Relaxed structures: C2/c Cu6Sn5(110) on R-3m RbSmS2(10-11)

2 cells of Cu6Sn5(110) on 4 of RbSmS2(10-11), with [001] along [2-31-1]; the film is strained by +4.8% and −4.6% in the plane and +0.2% along its normal. The learned potential PET-MAD placed the film on the substrate, for up to three pairs of terminations. DFT then relaxed up to 6 Å on each side of the interface, with the rest of the substrate held and the rest of the film rigid, and the same atoms of each slab alone.

The interface (48 Cu, 24 Rb, 48 S, 24 Sm and 40 Sn atoms), relaxed in r2SCAN+rVV10:
184
Lattice="-6.2074 -7.7253 0 10.3457 -7.7253 0 0 0 48" pbc="T T F"
Rb -2.096 -10.584 7.281
Rb 6.18 -10.584 7.281
S -0.037 -8.368 8.3
S 8.239 -8.368 8.3
S -4.103 -8.317 8.272
S 4.173 -8.317 8.272
Sm 4.124 -14.796 9.346
Sm 2.054 -7.07 9.346
Sm -2.058 -6.998 9.398
Sm 6.218 -6.998 9.398
S 2.087 -13.026 10.136
S 0.018 -5.3 10.136
S -4.157 -5.227 10.073
S 4.12 -5.227 10.073
Rb 0.062 -10.523 10.792
Rb 4.078 -10.508 10.773
Rb -2.007 -2.797 10.792
Rb 2.009 -2.782 10.773
S -2.081 -7.991 11.829
S 2.081 -7.99 11.814
S 6.196 -7.991 11.829
S 0.012 -0.265 11.814
Sm -4.141 -6.293 12.665
Sm 0.004 -6.316 12.68
Sm 4.136 -6.293 12.665
Sm 8.281 -6.316 12.68
S 4.138 -12.409 13.553
S -2.069 -4.684 13.553
S 2.069 -4.684 13.553
S 6.207 -4.684 13.553
Rb -2.069 -9.942 14.376
Rb 2.069 -9.942 14.376
Rb 6.207 -9.942 14.376
Rb 0 -2.217 14.376
S -4.138 -7.475 15.199
S 0 -7.475 15.199
S 4.138 -7.475 15.199
S 8.277 -7.475 15.199
Sm 4.138 -13.528 16.146
Sm -2.069 -5.802 16.146
Sm 2.069 -5.802 16.146
Sm 6.207 -5.802 16.146
S 2.069 -11.855 17.094
S 6.207 -11.855 17.094
S 0 -4.13 17.094
S 4.138 -4.13 17.094
Rb 0 -9.388 17.916
Rb 4.138 -9.388 17.916
Rb 8.277 -9.388 17.916
Rb 2.069 -1.663 17.916
S 4.138 -14.646 18.739
S -2.069 -6.921 18.739
S 2.069 -6.921 18.739
S 6.207 -6.921 18.739
Sm 2.069 -12.973 19.687
Sm -4.138 -5.248 19.687
Sm 0 -5.248 19.687
Sm 4.138 -5.248 19.687
S 0 -11.301 20.634
S 4.138 -11.301 20.634
S -2.069 -3.576 20.634
S 2.069 -3.576 20.634
Rb -2.069 -8.834 21.457
Rb 2.069 -8.834 21.457
Rb 6.207 -8.834 21.457
Rb 0 -1.108 21.457
S -4.138 -6.366 22.28
S 0 -6.366 22.28
S 4.138 -6.366 22.28
S 8.277 -6.366 22.28
Sm 4.143 -12.433 23.221
Sm -2.081 -4.691 23.178
Sm 2.094 -4.708 23.217
Sm 6.221 -4.718 23.234
S -2.072 -10.784 24.225
S 2.078 -10.793 24.167
S 6.224 -10.779 24.226
S 0.014 -3.037 24.194
Rb 0.123 -8.272 24.824
Rb 4.11 -8.269 24.962
Rb 8.333 -8.357 25.11
Rb -4.2 -8.296 25.054
S -2.049 -5.835 25.661
S 4.1 -13.596 25.755
S 2.102 -5.854 25.806
S 6.25 -5.886 25.825
Sm 6.194 -12.001 26.741
Sm 2.138 -11.873 26.744
Sm 0.054 -4.22 26.66
Sm 4.185 -4.264 26.756
S 0.029 -10.218 27.253
S 4.211 -10.185 27.413
S 2.083 -2.553 27.724
Rb -1.812 -7.928 27.775
S -2.008 -3.003 27.921
Rb 6.697 -7.943 28.313
Cu 3.42 -9.217 29.256
Sn 4.774 -14.154 29.356
Cu -1.72 -4.766 29.367
Cu -4.627 -8.888 29.471
Cu 2.784 -3.494 29.643
Cu 0.609 -12.787 29.721
Sn -0.624 -10.514 29.761
Sn 0.388 -6.055 30.25
Sn 2.442 -11.236 30.523
Cu 4.487 -5.025 30.451
Cu 1.325 -8.762 30.551
Cu -3.807 -4.786 30.646
Cu 2.508 -13.964 30.673
Sn 5.484 -10.101 30.653
Sn -2.85 -7.161 30.704
Cu -0.561 -0.822 30.683
Sn 3.522 -7.364 31.103
Sn -1.641 -3.223 31.465
Cu -0.83 -8.524 31.586
Cu 2.352 -4.877 31.655
Cu 4.393 -12.499 31.775
Cu 7.592 -8.52 31.771
Sn 1.377 -2.321 31.872
Sn 6.351 -6.152 32.051
Cu 1.197 -7.14 32.553
Cu 6.376 -11.13 32.82
Cu 0.196 -4.657 32.8
Sn 4.31 -3.392 32.791
Cu 5.372 -8.53 32.871
Sn 3.397 -14.839 32.951
Cu 2.224 -12.342 32.959
Cu -2.869 -8.562 32.993
Sn 1.045 -9.842 33.138
Sn -4.039 -6.061 33.221
Cu 3.128 -8.127 33.816
Sn 4.057 -10.68 33.935
Sn -1.046 -6.871 33.919
Cu -1.982 -4.351 33.961
Cu -5.037 -8.442 34.144
Cu 0.129 -12.187 34.218
Sn 7.455 -9.353 34.406
Sn 2.274 -5.475 34.357
Sn 5.159 -6.886 35.018
Sn -0.013 -3.023 35.018
Cu 6.216 -11.781 35.188
Cu 1.043 -7.919 35.188
Sn 2.326 -13.191 35.485
Sn -2.847 -9.329 35.485
Cu 9.451 -8.016 35.47
Cu 4.278 -4.153 35.47
Sn 5.233 -14.032 36.384
Sn 0.06 -10.169 36.384
Cu 4.137 -11.573 36.544
Sn 2.995 -9.047 36.509
Cu -1.036 -7.71 36.544
Sn -2.177 -5.184 36.509
Cu 7.284 -7.626 36.6
Cu 2.111 -3.763 36.6
Cu 6.253 -5.186 36.73
Cu 1.08 -1.323 36.73
Sn 6.243 -10.069 37.309
Sn 1.07 -6.206 37.309
Cu 2.014 -11.484 37.74
Cu -3.159 -7.622 37.74
Cu 5.109 -7.623 37.673
Cu -0.064 -3.761 37.673
Sn 9.087 -9.03 38.01
Sn 3.914 -5.167 38.01
Cu 3.916 -10.053 38.697
Cu -1.257 -6.19 38.697
Cu -0.151 -11.33 38.83
Cu 2.921 -7.579 38.767
Cu -5.324 -7.468 38.83
Cu -2.252 -3.716 38.767
Sn 6.944 -6.098 39.14
Sn 1.771 -2.235 39.14
Sn 3.948 -12.74 39.171
Sn -1.225 -8.878 39.171
Cu 5.903 -10.972 39.833
Cu 0.73 -7.11 39.833
Cu 9.036 -7.324 39.928
Cu 3.863 -3.462 39.928
Sn 1.654 -9.685 40.02
Sn -3.519 -5.823 40.02
Sn 5.04 -8.314 40.41
Sn -0.133 -4.451 40.41
Sn 8.018 -9.67 40.843
Sn 2.845 -5.808 40.843

The strained slab of C2/c Cu6Sn5(110) alone (48 Cu and 40 Sn atoms), relaxed in r2SCAN+rVV10:
88
Lattice="-6.2074 -7.7253 0 10.3457 -7.7253 0 0 0 25.6" pbc="T T F"
Sn 4.76 -14.219 7.188
Sn -0.413 -10.357 7.187
Cu 0.565 -12.747 7.414
Cu 3.683 -9.133 7.418
Cu -4.607 -8.883 7.414
Cu -1.49 -5.271 7.418
Sn 5.895 -10.165 7.893
Sn 0.722 -6.301 7.894
Sn 2.578 -11.325 7.987
Sn -2.594 -7.462 7.988
Cu 1.446 -8.835 8.271
Cu -3.726 -4.973 8.271
Cu 4.541 -4.729 8.294
Cu -0.631 -0.866 8.294
Cu 2.457 -13.989 8.358
Cu -2.715 -10.126 8.358
Sn 3.557 -7.125 8.915
Sn -1.615 -3.262 8.914
Cu 4.474 -12.497 9.408
Cu -0.7 -8.637 9.409
Cu 7.573 -8.578 9.371
Cu 2.4 -4.714 9.371
Sn 6.386 -6.178 9.685
Sn 1.213 -2.315 9.685
Cu 6.404 -11.078 10.33
Cu 1.231 -7.218 10.33
Cu 5.37 -8.6 10.41
Cu 0.197 -4.737 10.41
Sn 3.434 -14.911 10.564
Cu 2.318 -12.406 10.574
Sn -1.739 -11.048 10.564
Cu -2.855 -8.543 10.574
Sn 1.218 -9.957 10.736
Sn -3.955 -6.094 10.737
Cu 3.2 -8.191 11.511
Cu -1.973 -4.329 11.511
Sn 4.135 -10.737 11.553
Sn -1.038 -6.874 11.553
Cu 0.204 -12.257 11.844
Cu -4.969 -8.394 11.845
Sn 7.472 -9.366 12.012
Sn 2.299 -5.504 12.011
Sn 5.204 -6.926 12.64
Sn 0.031 -3.063 12.64
Cu 6.261 -11.822 12.81
Cu 1.088 -7.959 12.81
Sn 2.371 -13.232 13.107
Sn -2.802 -9.369 13.107
Cu 9.496 -8.056 13.092
Cu 4.323 -4.194 13.092
Sn 0.105 -10.209 14.006
Sn -5.068 -6.347 14.006
Sn 3.04 -9.088 14.131
Sn -2.132 -5.225 14.131
Cu 4.182 -11.613 14.166
Cu -0.991 -7.751 14.166
Cu 7.329 -7.666 14.222
Cu 2.156 -3.804 14.222
Cu 6.298 -5.226 14.352
Cu 1.125 -1.364 14.352
Sn 6.288 -10.109 14.93
Sn 1.115 -6.246 14.93
Cu 5.154 -7.664 15.295
Cu -0.019 -3.801 15.295
Cu 2.059 -11.525 15.362
Cu -3.114 -7.662 15.362
Sn 9.132 -9.07 15.632
Sn 3.959 -5.207 15.632
Cu 3.961 -10.093 16.319
Cu -1.212 -6.23 16.319
Cu 2.966 -7.619 16.389
Cu -2.207 -3.757 16.389
Cu -0.106 -11.371 16.452
Cu -5.279 -7.508 16.452
Sn 3.993 -12.781 16.793
Sn -1.18 -8.918 16.793
Sn 6.989 -6.138 16.762
Sn 1.816 -2.276 16.762
Cu 5.948 -11.013 17.455
Cu 0.775 -7.15 17.455
Sn 1.699 -9.726 17.642
Cu 9.081 -7.365 17.55
Sn -3.474 -5.863 17.642
Cu 3.908 -3.502 17.55
Sn 5.085 -8.354 18.031
Sn -0.088 -4.491 18.031
Sn 8.063 -9.711 18.465
Sn 2.89 -5.848 18.465

The interface (48 Cu, 24 Rb, 48 S, 24 Sm and 40 Sn atoms), relaxed in r2SCAN+rVV10:
184
Lattice="-6.2074 -7.7253 0 10.3457 -7.7253 0 0 0 48" pbc="T T F"
Rb -2.096 -10.584 7.262
Rb 6.18 -10.584 7.262
S -0.037 -8.368 8.28
S 8.239 -8.368 8.28
S -4.103 -8.317 8.252
S 4.173 -8.317 8.252
Sm 4.124 -14.796 9.327
Sm 2.054 -7.07 9.327
Sm -2.058 -6.998 9.379
Sm 6.218 -6.998 9.379
S 2.087 -13.026 10.117
S 0.018 -5.3 10.117
S -4.157 -5.227 10.054
S 4.12 -5.227 10.054
Rb 0.062 -10.523 10.773
Rb 4.078 -10.508 10.754
Rb -2.007 -2.797 10.773
Rb 2.009 -2.782 10.754
S -2.081 -7.991 11.81
S 2.081 -7.99 11.795
S 6.196 -7.991 11.81
S 0.012 -0.265 11.795
Sm -4.141 -6.293 12.646
Sm 4.136 -6.293 12.646
Sm 0.004 -6.316 12.661
Sm 8.281 -6.316 12.661
S 4.138 -12.409 13.533
S -2.069 -4.684 13.533
S 2.069 -4.684 13.533
S 6.207 -4.684 13.533
Rb -2.069 -9.942 14.357
Rb 2.069 -9.942 14.357
Rb 6.207 -9.942 14.357
Rb 0 -2.217 14.357
S -4.138 -7.475 15.18
S 0 -7.475 15.18
S 4.138 -7.475 15.18
S 8.277 -7.475 15.18
Sm 4.138 -13.528 16.127
Sm -2.069 -5.802 16.127
Sm 2.069 -5.802 16.127
Sm 6.207 -5.802 16.127
S 2.069 -11.855 17.074
S 6.207 -11.855 17.074
S 0 -4.13 17.074
S 4.138 -4.13 17.074
Rb 0 -9.388 17.897
Rb 4.138 -9.388 17.897
Rb 8.277 -9.388 17.897
Rb 2.069 -1.663 17.897
S 4.138 -14.646 18.72
S -2.069 -6.921 18.72
S 2.069 -6.921 18.72
S 6.207 -6.921 18.72
Sm 2.069 -12.973 19.668
Sm -4.138 -5.248 19.668
Sm 0 -5.248 19.668
Sm 4.138 -5.248 19.668
S 0 -11.301 20.615
S 4.138 -11.301 20.615
S -2.069 -3.576 20.615
S 2.069 -3.576 20.615
Rb -2.069 -8.834 21.438
Rb 2.069 -8.834 21.438
Rb 6.207 -8.834 21.438
Rb 0 -1.108 21.438
S -4.138 -6.366 22.261
S 0 -6.366 22.261
S 4.138 -6.366 22.261
S 8.277 -6.366 22.261
Sm 4.126 -12.444 23.212
Sm -2.076 -4.692 23.18
Sm 2.081 -4.717 23.179
Sm 6.227 -4.726 23.211
S -2.072 -10.758 24.114
S -0.005 -3.013 24.123
S 2.076 -10.789 24.177
S 6.224 -10.767 24.16
Rb -4.173 -8.202 24.796
Rb 0.038 -8.319 24.916
Rb 4.202 -8.332 25.02
Rb 8.258 -8.305 25.414
S -2.011 -5.814 25.714
S 4.167 -13.602 25.763
S 2.051 -5.843 25.793
S 6.156 -5.839 25.751
Sm 4.167 -4.164 26.631
Sm 0.018 -4.08 26.608
Sm 2.135 -11.962 26.728
Sm 6.161 -11.886 26.679
S 2.087 -2.302 27.213
S 4.151 -10.381 27.585
S 0.013 -10.308 27.552
S -2.058 -2.845 27.798
Rb -1.943 -7.805 28.102
Rb 2.537 -7.771 28.336
Sn 7.473 -6.608 29.31
Cu 8.31 -9.113 29.429
Sn 2.191 -2.824 29.643
Cu 3.347 -5.055 29.762
Sn -0.789 -11.289 30.023
Sn -3.823 -5.842 30.3
Sn 4.028 -15.338 30.368
Sn 2.062 -10.33 30.479
Cu 0.95 -4.993 30.516
Cu 3.12 -12.868 30.632
Cu 6.149 -8.656 30.558
Cu 5.193 -6.307 30.614
Cu -0.169 -2.626 30.661
Cu -2.03 -9.195 30.887
Sn 5.069 -11.12 31.232
Sn -0.067 -7.405 31.194
Cu -4.324 -8.766 31.624
Cu -1.246 -4.899 31.596
Cu 0.866 -12.662 31.654
Cu 4.005 -8.698 31.7
Sn 7.932 -10.106 31.953
Sn 2.821 -6.315 31.975
Cu -2.455 -7.169 32.305
Cu 2.802 -11.336 32.724
Cu 1.769 -8.694 32.742
Cu -3.406 -4.777 32.775
Sn 6.024 -7.272 32.87
Cu 4.881 -4.788 32.858
Sn 0.777 -3.571 32.881
Cu -0.244 -1.028 32.899
Sn 2.779 -14.011 33.074
Sn -2.523 -10.072 33.257
Sn 0.484 -10.868 33.803
Cu -0.481 -8.297 33.761
Sn -4.626 -7.059 33.84
Cu 4.754 -12.249 33.882
Cu 7.944 -8.543 34.141
Cu 2.767 -4.723 34.159
Sn 3.839 -9.529 34.321
Sn -1.351 -5.698 34.277
Sn 6.726 -10.939 34.956
Sn 1.553 -7.076 34.956
Cu 2.61 -11.972 35.126
Cu -2.562 -8.109 35.126
Cu 5.845 -8.206 35.408
Sn 4.928 -5.657 35.423
Cu 0.672 -4.344 35.408
Sn -0.245 -1.794 35.423
Sn 7.84 -6.518 36.261
Sn 2.667 -2.655 36.261
Sn 4.567 -13.077 36.406
Sn -0.606 -9.214 36.406
Cu 0.55 -11.8 36.519
Cu -4.623 -7.937 36.519
Cu 3.685 -7.813 36.56
Cu -1.488 -3.95 36.56
Cu 7.822 -9.245 36.676
Cu 2.65 -5.383 36.676
Sn 2.68 -10.284 37.244
Sn -2.493 -6.421 37.244
Cu 6.693 -11.695 37.645
Cu 1.52 -7.832 37.645
Cu 9.789 -7.775 37.666
Cu 4.616 -3.912 37.666
Sn 5.491 -9.229 37.949
Sn 0.319 -5.366 37.949
Cu 0.382 -10.18 38.506
Cu -4.791 -6.318 38.506
Cu 4.499 -11.642 38.713
Cu -0.674 -7.78 38.713
Cu 7.607 -7.627 38.742
Cu 2.434 -3.764 38.742
Sn 3.339 -6.271 39.094
Sn -1.833 -2.409 39.094
Sn 6.487 -5.203 39.208
Sn 1.315 -1.341 39.208
Cu 2.345 -11.182 39.81
Cu -2.828 -7.319 39.81
Sn 3.192 -13.738 39.931
Sn -1.981 -9.875 39.931
Cu 5.423 -7.544 39.882
Cu 0.251 -3.681 39.882
Sn 6.612 -12.355 40.426
Sn 1.439 -8.492 40.426
Sn 4.439 -9.859 40.793
Sn -0.734 -5.997 40.793
Cu 0.183 -10.834 40.858
Cu -4.99 -6.971 40.858

The strained slab of C2/c Cu6Sn5(110) alone (48 Cu and 40 Sn atoms), relaxed in r2SCAN+rVV10:
88
Lattice="-6.2074 -7.7253 0 10.3457 -7.7253 0 0 0 25.6" pbc="T T F"
Sn 7.364 -6.647 7.157
Sn 2.191 -2.784 7.156
Cu 8.4 -8.989 7.402
Cu 3.227 -5.126 7.401
Sn 1.948 -10.261 7.921
Sn -3.225 -6.401 7.919
Sn 4.217 -15.228 7.973
Sn -0.955 -11.366 7.972
Cu 3.017 -12.855 8.244
Cu -2.156 -8.993 8.243
Cu 6.112 -8.812 8.236
Cu 0.939 -4.949 8.235
Cu 5.071 -6.402 8.32
Cu -0.102 -2.539 8.319
Sn 5.087 -11.313 8.759
Sn -0.085 -7.451 8.758
Cu 3.957 -8.817 9.303
Cu -1.216 -4.957 9.303
Cu 0.847 -12.698 9.376
Cu -4.325 -8.834 9.376
Sn 7.935 -10.251 9.616
Sn 2.762 -6.387 9.616
Cu 2.798 -11.258 10.247
Cu -2.373 -7.394 10.246
Cu 1.746 -8.776 10.339
Cu -3.427 -4.914 10.338
Sn 6.018 -7.395 10.493
Cu 4.891 -4.878 10.523
Sn 0.844 -3.532 10.492
Cu -0.281 -1.016 10.523
Sn 2.767 -14.009 10.694
Sn -2.405 -10.146 10.694
Cu 4.749 -12.254 11.459
Sn 0.521 -10.933 11.485
Cu -0.424 -8.392 11.458
Sn -4.652 -7.071 11.485
Cu 7.957 -8.602 11.784
Cu 2.784 -4.739 11.784
Sn 3.854 -9.588 11.943
Sn -1.319 -5.724 11.944
Sn 6.748 -10.991 12.578
Sn 1.575 -7.129 12.578
Cu 2.632 -12.025 12.748
Cu -2.541 -8.162 12.748
Cu 5.866 -8.259 13.03
Sn 4.949 -5.709 13.045
Cu 0.693 -4.396 13.03
Sn -0.224 -1.847 13.045
Sn 7.861 -6.571 13.883
Sn 2.688 -2.708 13.883
Sn 4.588 -13.129 14.028
Sn -0.585 -9.267 14.028
Cu 0.571 -11.853 14.141
Cu -4.601 -7.99 14.141
Cu 3.707 -7.866 14.182
Cu -1.466 -4.003 14.182
Cu 7.844 -9.298 14.298
Cu 2.671 -5.435 14.298
Sn 2.702 -10.336 14.866
Sn -2.471 -6.474 14.866
Cu 6.714 -11.748 15.266
Cu 1.541 -7.885 15.266
Cu 9.81 -7.828 15.288
Cu 4.638 -3.965 15.288
Sn 5.513 -9.282 15.571
Sn 0.34 -5.419 15.571
Cu 0.404 -10.233 16.127
Cu -4.769 -6.371 16.127
Cu 4.52 -11.695 16.334
Cu -0.652 -7.832 16.334
Cu 7.628 -7.679 16.364
Cu 2.456 -3.817 16.364
Sn 3.361 -6.324 16.716
Sn -1.812 -2.461 16.716
Sn 6.509 -5.256 16.829
Sn 1.336 -1.393 16.829
Cu 2.367 -11.235 17.431
Cu -2.806 -7.372 17.431
Cu 5.445 -7.596 17.504
Cu 0.272 -3.734 17.504
Sn 3.213 -13.79 17.552
Sn -1.959 -9.928 17.552
Sn 1.46 -8.545 18.047
Sn -3.713 -4.683 18.047
Sn 4.461 -9.912 18.415
Sn -0.712 -6.049 18.415
Cu 0.204 -10.887 18.479
Cu -4.969 -7.024 18.479

The interface (48 Cu, 24 Rb, 48 S, 24 Sm and 40 Sn atoms), relaxed in r2SCAN+rVV10:
184
Lattice="-6.2074 -7.7253 0 10.3457 -7.7253 0 0 0 48" pbc="T T F"
Rb -2.096 -10.584 7.299
Rb 6.18 -10.584 7.299
S -0.037 -8.368 8.318
S 8.239 -8.368 8.318
S -4.103 -8.317 8.29
S 4.173 -8.317 8.29
Sm 4.124 -14.796 9.364
Sm 2.054 -7.07 9.364
Sm -2.058 -6.998 9.416
Sm 6.218 -6.998 9.416
S -4.157 -5.227 10.091
S 4.12 -5.227 10.091
S 2.087 -13.026 10.154
S 0.018 -5.3 10.154
Rb 0.062 -10.523 10.81
Rb 4.078 -10.508 10.791
Rb -2.007 -2.797 10.81
Rb 2.009 -2.782 10.791
S -2.081 -7.991 11.847
S 2.081 -7.99 11.832
S 6.196 -7.991 11.847
S 0.012 -0.265 11.832
Sm -4.141 -6.293 12.683
Sm 0.004 -6.316 12.698
Sm 4.136 -6.293 12.683
Sm 8.281 -6.316 12.698
S 4.138 -12.409 13.571
S -2.069 -4.684 13.571
S 2.069 -4.684 13.571
S 6.207 -4.684 13.571
Rb -2.069 -9.942 14.394
Rb 2.069 -9.942 14.394
Rb 6.207 -9.942 14.394
Rb 0 -2.217 14.394
S -4.138 -7.475 15.217
S 0 -7.475 15.217
S 4.138 -7.475 15.217
S 8.277 -7.475 15.217
Sm 4.138 -13.528 16.164
Sm -2.069 -5.802 16.164
Sm 2.069 -5.802 16.164
Sm 6.207 -5.802 16.164
S 2.069 -11.855 17.111
S 6.207 -11.855 17.111
S 0 -4.13 17.111
S 4.138 -4.13 17.111
Rb 0 -9.388 17.934
Rb 4.138 -9.388 17.934
Rb 8.277 -9.388 17.934
Rb 2.069 -1.663 17.934
S 4.138 -14.646 18.758
S -2.069 -6.921 18.758
S 2.069 -6.921 18.758
S 6.207 -6.921 18.758
Sm 2.069 -12.973 19.705
Sm -4.138 -5.248 19.705
Sm 0 -5.248 19.705
Sm 4.138 -5.248 19.705
S 0 -11.301 20.652
S 4.138 -11.301 20.652
S -2.069 -3.576 20.652
S 2.069 -3.576 20.652
Rb -2.069 -8.834 21.475
Rb 2.069 -8.834 21.475
Rb 6.207 -8.834 21.475
Rb 0 -1.108 21.475
S -4.138 -6.366 22.298
S 0 -6.366 22.298
S 4.138 -6.366 22.298
S 8.277 -6.366 22.298
Sm 4.148 -12.444 23.213
Sm -2.056 -4.726 23.229
Sm 2.041 -4.722 23.242
Sm 6.2 -4.713 23.197
S 6.225 -10.712 24.082
S -2.085 -10.749 24.232
S 2.054 -10.743 24.153
S -0.004 -3.083 24.235
Rb 4.091 -8.285 24.975
Rb 8.38 -8.306 25.031
Rb -4.285 -8.344 25.201
Rb 0.051 -8.338 25.222
S 2.045 -5.906 25.738
S 6.262 -5.86 25.704
S 4.122 -13.526 25.794
S -2.126 -5.903 25.769
Sm 2.101 -11.81 26.638
Sm 6.202 -11.83 26.579
Sm 4.098 -4.308 26.626
Sm -0.063 -4.266 26.799
S 4.145 -10.245 27.551
S -2.003 -2.545 27.629
S -0.073 -10.645 27.816
S 2.089 -2.957 27.914
Rb 6.238 -7.838 28.068
Rb -2.199 -8.175 28.157
Sn 1.412 -7.71 29.266
Sn 6.643 -12.268 29.669
Cu 0.253 -10.329 30.03
Sn -0.789 -5.482 29.999
Cu -1.658 -2.843 30.075
Sn 3.963 -9.37 30.17
Cu 3.537 -6.59 30.407
Sn 2.622 -4.029 30.354
Cu -4.872 -6.696 30.467
Sn 7.891 -8.122 30.898
Sn 0.35 -1.209 31.154
Sn 2.26 -11.593 31.276
Sn 5.496 -4.938 31.256
Cu 6.394 -10.23 31.352
Sn -2.695 -7.538 31.436
Cu -1.781 -10.165 31.52
Cu 1.338 -6.19 31.51
Cu 3.377 -14.025 31.563
Cu 5.439 -7.606 31.616
Cu 0.303 -3.761 31.624
Sn 0.399 -8.759 32.135
Sn 5.501 -12.617 32.375
Cu 4.366 -10.133 32.731
Cu -0.779 -6.156 32.694
Cu 7.421 -6.188 32.726
Cu 2.257 -2.405 32.652
Sn -2.002 -3.618 32.947
Sn 3.164 -7.508 33
Cu 3.165 -12.471 33.624
Cu -1.94 -8.668 33.622
Cu 2.178 -9.979 33.722
Sn 6.4 -8.724 33.794
Cu -2.959 -6.116 33.804
Cu 0.14 -2.262 33.83
Cu 5.302 -6.135 33.858
Sn 1.246 -4.806 33.862
Sn 9.378 -7.538 33.981
Sn 4.206 -3.647 33.98
Cu -0.006 -9.655 34.83
Cu 5.16 -13.531 34.87
Sn 0.904 -12.173 34.868
Sn -4.238 -8.347 34.853
Cu 8.399 -9.755 35.176
Cu 3.226 -5.892 35.176
Sn 4.278 -10.797 35.339
Sn -0.895 -6.934 35.339
Sn 2.002 -8.326 35.935
Sn -3.171 -4.464 35.935
Cu 3.073 -13.188 36.145
Cu -2.1 -9.325 36.145
Sn 5.339 -6.985 36.415
Sn 0.166 -3.123 36.415
Cu 6.28 -9.512 36.467
Cu 1.107 -5.649 36.467
Sn 8.259 -7.766 37.241
Sn 3.086 -3.903 37.241
Cu 0.974 -13.064 37.438
Sn -0.167 -10.585 37.399
Cu -4.199 -9.201 37.438
Sn -5.34 -6.722 37.399
Cu 4.123 -9.11 37.585
Cu 3.059 -6.647 37.643
Cu -1.05 -5.248 37.585
Cu -2.114 -2.785 37.643
Sn 3.099 -11.505 38.286
Sn -2.073 -7.643 38.286
Cu 1.911 -9.131 38.589
Cu -3.262 -5.268 38.589
Cu 5.003 -5.226 38.572
Cu -0.169 -1.363 38.572
Sn 5.93 -10.616 39.111
Sn 0.757 -6.753 39.111
Cu 4.917 -13.014 39.649
Cu 0.803 -11.48 39.604
Cu -0.256 -9.151 39.649
Cu -4.37 -7.617 39.604
Cu 8.025 -8.882 39.706
Cu 2.852 -5.019 39.706
Sn 6.883 -6.426 40.008
Sn 1.71 -2.563 40.008
Sn 3.646 -7.536 40.054
Sn -1.527 -3.674 40.054
Cu 2.705 -12.72 40.548
Cu -2.468 -8.858 40.548
Cu 5.803 -8.621 40.628
Cu 0.63 -4.758 40.628
Sn 3.696 -15.113 40.846
Sn -1.476 -11.25 40.846

The strained slab of C2/c Cu6Sn5(110) alone (48 Cu and 40 Sn atoms), relaxed in r2SCAN+rVV10:
88
Lattice="-6.2074 -7.7253 0 10.3457 -7.7253 0 0 0 25.6" pbc="T T F"
Sn 6.452 -11.979 7.101
Sn 1.279 -8.117 7.101
Sn 4.345 -9.441 7.558
Sn -0.828 -5.578 7.558
Cu 0.355 -10.466 8.069
Sn 7.808 -8.091 8.059
Cu 3.489 -6.839 8.114
Cu -4.818 -6.602 8.069
Sn 2.634 -4.228 8.059
Cu -1.684 -2.976 8.114
Sn 5.481 -5.051 8.835
Sn 0.308 -1.188 8.836
Sn 2.498 -11.581 8.852
Sn -2.675 -7.719 8.851
Cu 6.481 -10.185 9.138
Cu 1.308 -6.322 9.139
Cu 3.368 -14.122 9.167
Cu -1.805 -10.261 9.167
Cu 5.501 -7.703 9.26
Cu 0.328 -3.84 9.26
Sn 5.525 -12.599 9.972
Sn 0.353 -8.737 9.972
Cu 4.333 -10.103 10.294
Cu 7.415 -6.276 10.266
Cu -0.84 -6.242 10.294
Cu 2.243 -2.413 10.266
Sn 3.189 -7.61 10.658
Sn -1.984 -3.748 10.658
Cu 3.158 -12.546 11.233
Cu -2.015 -8.683 11.233
Cu 2.18 -10.068 11.415
Cu -2.994 -6.206 11.415
Sn 6.405 -8.749 11.457
Cu 5.3 -6.172 11.46
Sn 1.232 -4.887 11.457
Cu 0.128 -2.309 11.46
Sn 9.353 -7.572 11.601
Sn 4.18 -3.709 11.601
Cu 5.132 -13.565 12.475
Sn 0.897 -12.236 12.469
Cu -0.041 -9.702 12.475
Sn -4.276 -8.374 12.469
Cu 8.381 -9.802 12.798
Cu 3.208 -5.94 12.798
Sn 4.26 -10.844 12.961
Sn -0.912 -6.982 12.961
Sn 1.985 -8.374 13.557
Sn -3.188 -4.511 13.557
Cu 3.055 -13.236 13.767
Cu -2.117 -9.373 13.767
Sn 5.321 -7.033 14.037
Sn 0.149 -3.17 14.037
Cu 6.263 -9.559 14.088
Cu 1.09 -5.697 14.088
Sn 8.241 -7.813 14.863
Sn 3.068 -3.951 14.863
Sn -0.185 -10.632 15.021
Sn -5.358 -6.77 15.021
Cu 7.164 -5.386 15.06
Cu 1.992 -1.523 15.06
Cu 4.105 -9.158 15.207
Cu -1.068 -5.295 15.207
Cu 3.042 -6.695 15.265
Cu -2.131 -2.832 15.265
Sn 3.082 -11.553 15.908
Sn -2.091 -7.69 15.908
Cu 1.894 -9.178 16.211
Cu -3.279 -5.316 16.211
Cu 4.986 -5.273 16.194
Cu -0.187 -1.411 16.194
Sn 5.913 -10.663 16.733
Sn 0.74 -6.801 16.733
Cu 0.786 -11.527 17.226
Cu -4.387 -7.665 17.226
Cu 4.899 -13.061 17.271
Cu -0.274 -9.199 17.271
Cu 8.008 -8.93 17.328
Cu 2.835 -5.067 17.328
Sn 6.866 -6.473 17.63
Sn 1.693 -2.61 17.63
Sn 3.628 -7.584 17.675
Sn -1.545 -3.721 17.675
Cu 2.688 -12.768 18.17
Cu -2.485 -8.905 18.17
Cu 5.786 -8.668 18.25
Cu 0.613 -4.806 18.25
Sn 9.886 -7.435 18.468
Sn 4.714 -3.572 18.468
